Relaxed point defects in SiOS (P212121)

Each is one defect in a periodic cell, named by the atoms that it adds and removes. Nearby atoms may have rearranged, and its site needn't be the most stable one. Unless it was free, the lattice is the bulk crystal's, which may come from another functional.

F in place of one O atom (FO15S16Si16, charge -1), loosely relaxed in r2SCAN+rVV10:
48
Lattice="0 5.7063 -7.6614 0 5.7063 7.6614 9.5133 5.7063 0" pbc="T T T"
S 3.809 7.797 -5.066
Si 0.052 3.954 -4.701
Si 4.745 9.651 -4.68
O 3.593 10.543 -3.969
O 8.381 10.479 -3.945
O 1.271 3.693 -3.666
O 1.258 9.375 -3.619
O 5.97 9.438 -3.633
Si 2.45 4.498 -2.882
Si 2.389 10.293 -2.885
Si 7.131 10.317 -2.918
S 6.275 12.241 -2.616
S 6.312 6.494 -2.539
S 1.446 6.33 -2.43
S 3.491 3.414 -1.426
S 3.326 9.226 -1.31
S 7.969 15.044 -1.232
F 0.856 3.016 -1.125
S 7.713 9.485 -1.104
Si 2.365 7.396 -0.862
Si 7.166 7.456 -0.851
Si 7.056 13.153 -0.874
Si 2.034 1.86 -0.766
O 8.442 6.663 -0.262
O 8.257 12.311 -0.166
O 3.549 6.556 -0.136
O 3.325 12.361 -0.114
O 1.15 7.672 0.193
O 5.825 13.33 0.176
O 5.981 7.563 0.268
Si 0.259 1.131 0.728
Si 4.748 6.765 0.942
Si 4.586 12.527 0.872
Si 9.474 12.529 0.901
S 5.634 4.888 1.325
S 0.948 10.59 1.302
S 5.542 10.666 1.266
S 0.962 5.004 1.356
S 8.769 7.778 2.419
S 8.58 13.528 2.527
S 3.869 7.775 2.579
Si 4.756 9.675 2.945
Si 0.076 3.925 2.953
O 3.599 10.548 3.658
O 8.387 10.469 3.653
O 5.996 9.472 3.983
Si 7.174 10.303 4.72
S 1.379 6.357 5.195

F in place of one O atom (FO15S16Si16, charge -3), loosely relaxed in r2SCAN+rVV10:
48
Lattice="0 5.7063 -7.6614 0 5.7063 7.6614 9.5133 5.7063 0" pbc="T T T"
S 4.223 7.655 -4.847
Si 0.123 3.939 -4.611
Si 4.756 9.664 -4.631
O 3.534 10.493 -3.982
O 8.432 10.497 -3.893
O 5.986 9.506 -3.567
O 1.33 3.736 -3.544
O 1.155 9.386 -3.486
Si 2.627 4.583 -2.962
Si 2.298 10.341 -2.878
Si 7.201 10.301 -2.86
S 6.429 6.447 -2.741
S 1.532 6.426 -2.578
S 6.211 12.142 -2.509
S 3.866 3.784 -1.612
S 7.983 14.99 -1.445
S 3.258 9.284 -1.284
S 7.988 9.269 -1.205
Si 7.137 7.317 -0.967
Si 2.291 7.446 -0.917
Si 7.003 13.216 -0.884
Si 1.787 2.086 -0.612
O 8.251 6.4 -0.275
O 3.431 6.575 -0.152
O 8.154 12.38 -0.105
O 5.858 7.53 0.028
O 1.038 7.723 0.089
O 3.149 12.681 0.063
O 5.751 13.465 0.117
Si 0.073 1.012 0.708
Si 4.687 6.764 0.844
Si 9.435 12.563 0.906
Si 4.523 12.667 0.852
S 5.424 10.709 0.984
S 0.933 5.073 1.229
S 5.603 4.914 1.343
S 0.898 10.522 1.346
F 1.569 2.758 2.053
S 8.48 7.741 2.29
S 3.909 7.792 2.498
S 8.623 13.521 2.609
Si 4.753 9.733 2.721
Si 0.275 3.665 2.766
O 3.548 10.602 3.347
O 8.511 10.347 3.421
O 6.045 9.543 3.681
Si 7.288 10.252 4.444
S 1.476 6.483 5.171

F in place of one O atom (FO15S16Si16, charge -2, atomic moments summing to 0.5 μB), loosely relaxed in r2SCAN+rVV10:
48
Lattice="0 5.7063 -7.6614 0 5.7063 7.6614 9.5133 5.7063 0" pbc="T T T"
S 4.185 7.654 -4.869
Si 0.057 3.989 -4.682
Si 4.76 9.657 -4.67
O 3.538 10.491 -4.019
O 8.382 10.564 -3.969
O 1.229 3.745 -3.574
O 5.976 9.515 -3.594
O 1.149 9.416 -3.487
Si 2.469 4.582 -2.919
Si 2.333 10.329 -2.901
Si 7.182 10.339 -2.904
S 6.407 6.435 -2.718
S 1.506 6.475 -2.592
S 6.198 12.179 -2.54
S 3.426 3.62 -1.378
S 7.991 15.01 -1.373
S 3.284 9.322 -1.287
S 8.004 9.314 -1.26
Si 7.172 7.358 -0.993
Si 2.312 7.475 -0.923
Si 7.034 13.194 -0.895
Si 1.934 1.9 -0.695
O 8.36 6.482 -0.357
O 3.478 6.6 -0.203
O 8.195 12.341 -0.149
O 5.919 7.535 0.042
O 3.239 12.534 0.027
O 1.071 7.746 0.096
O 5.78 13.41 0.121
Si 0.121 1.11 0.68
Si 4.722 6.772 0.823
Si 4.593 12.594 0.887
Si 9.449 12.58 0.882
S 5.493 10.658 1.11
S 5.598 4.896 1.289
S 0.966 5.117 1.276
S 0.939 10.62 1.341
F 1.549 2.755 2.047
S 8.465 7.805 2.202
S 3.9 7.778 2.49
S 8.567 13.58 2.527
Si 0.263 3.696 2.767
Si 4.769 9.684 2.839
O 8.484 10.341 3.439
O 3.586 10.52 3.556
O 6.022 9.466 3.849
Si 7.295 10.243 4.504
S 1.483 6.498 5.121

F in place of one O atom (FO15S16Si16, atomic moments summing to 0.5 μB), loosely relaxed in r2SCAN+rVV10:
48
Lattice="0 5.7063 -7.6614 0 5.7063 7.6614 9.5133 5.7063 0" pbc="T T T"
S 3.837 7.819 -5.147
Si 0.085 3.926 -4.686
Si 4.78 9.67 -4.727
O 3.599 10.536 -4.027
O 8.425 10.495 -3.945
O 5.999 9.455 -3.669
O 1.293 3.673 -3.625
Si 2.457 4.597 -2.971
Si 2.385 10.287 -2.967
Si 7.171 10.301 -2.925
S 6.192 6.492 -2.562
S 1.456 6.412 -2.528
S 6.222 12.159 -2.538
S 3.445 3.572 -1.409
S 3.292 9.293 -1.333
S 8.04 9.342 -1.265
S 8.044 15.043 -1.315
Si 2.341 7.448 -0.912
Si 7.094 7.491 -0.934
Si 7.109 13.181 -0.911
O 8.298 6.626 -0.271
O 3.512 6.583 -0.192
O 3.539 12.288 -0.193
O 8.284 12.313 -0.203
F 1.272 2.133 0.044
O 1.143 7.708 0.161
O 5.897 7.691 0.162
O 5.909 13.417 0.169
Si 4.716 6.837 0.872
Si 4.745 12.537 0.879
Si 9.488 12.538 0.872
S 0.899 4.974 1.287
S 5.606 4.953 1.26
Si 8.629 6.254 1.293
S 5.696 10.686 1.269
S 0.884 10.784 1.395
S 3.853 7.832 2.523
S 8.594 13.533 2.514
S 8.371 7.93 2.59
Si 4.803 9.697 2.904
Si 9.502 9.685 2.923
O 3.608 10.578 3.568
O 8.382 10.616 3.662
O 1.21 3.718 3.98
O 5.979 9.487 4.007
Si 7.16 10.351 4.707
S 1.444 6.437 5.137
Si 2.438 7.468 6.68
